Relaxed surfaces of Ni3InSbS2 (R-3m)

Miller indices refer to the conventional cell with roughly a = 5.4 Å, c = 13.4 Å. A slab's termination, or an adsorbate's site, needn't be the most stable one. Unless it was free, the lattice is the bulk crystal's, which may come from another functional.

A (0001) slab (2 In, 6 Ni, 4 S and 2 Sb atoms), relaxed in RPBE with the first 8 atoms held:
14
Lattice="5.6017 0 0 -2.8009 4.8513 0 0 0 22.5005" pbc="T T F"
S 0 3.234 5.936
Sb 0 0 7.517
Ni -1.361 2.448 7.475
Ni 1.361 2.448 7.475
Ni 0 4.806 7.475
S 2.801 1.617 8.887
In 0 3.234 9.629
S 0 0 10.371
Sb 2.801 1.617 11.635
Ni 0 1.642 11.819
Ni -1.378 4.03 11.819
Ni 1.378 4.03 11.819
S 0 3.234 13.382
In 0 0 14.33

A (0001) slab with CO added as an adsorbate (1 C, 2 In, 6 Ni, 1 O, 4 S and 2 Sb atoms), relaxed in RPBE with the first 8 atoms held:
16
Lattice="5.6017 0 0 -2.8009 4.8513 0 0 0 22.5005" pbc="T T F"
In 0 0 5.619
S 0 3.234 6.611
Ni 0 1.617 8.146
Sb 2.801 1.617 8.146
Ni -1.4 4.043 8.146
Ni 1.4 4.043 8.146
S 0 0 9.629
In 0 3.234 10.371
S 2.803 1.617 11.035
Sb -2.794 4.849 12.364
Ni 2.802 0.056 12.685
Ni 1.446 2.4 12.672
Ni 4.154 2.397 12.687
C 2.817 1.61 14.005
S 0.005 3.232 14.099
O 2.799 1.618 15.187

A (0001) slab with CO added as an adsorbate (1 C, 2 In, 6 Ni, 1 O, 4 S and 2 Sb atoms), relaxed in RPBE with the first 8 atoms held:
16
Lattice="5.6017 0 0 -2.8009 4.8513 0 0 0 22.5005" pbc="T T F"
In 0 0 5.619
S 0 3.234 6.611
Ni 0 1.617 8.146
Sb 2.801 1.617 8.146
Ni -1.4 4.043 8.146
Ni 1.4 4.043 8.146
S 0 0 9.629
In 0 3.234 10.371
S 2.801 1.618 11.157
Sb 0 0.001 12.506
Ni -1.346 2.437 12.554
Ni 1.364 2.468 12.554
Ni -0.018 4.799 12.554
S 0 3.235 14.098
C 2.778 4.711 17.035
O 2.737 4.415 18.136

A (0001) slab (2 In, 6 Ni, 4 S and 2 Sb atoms), relaxed in RPBE with the first 8 atoms held:
14
Lattice="5.6017 0 0 -2.8009 4.8513 0 0 0 22.5005" pbc="T T F"
In 0 0 5.619
S 0 3.234 6.611
Ni 0 1.617 8.146
Sb 2.801 1.617 8.146
Ni -1.4 4.043 8.146
Ni 1.4 4.043 8.146
S 0 0 9.629
In 0 3.234 10.371
S 2.801 1.617 11.16
Sb 0 0 12.505
Ni -1.354 2.452 12.557
Ni 1.354 2.452 12.557
Ni 0 4.798 12.557
S 0 3.234 14.103
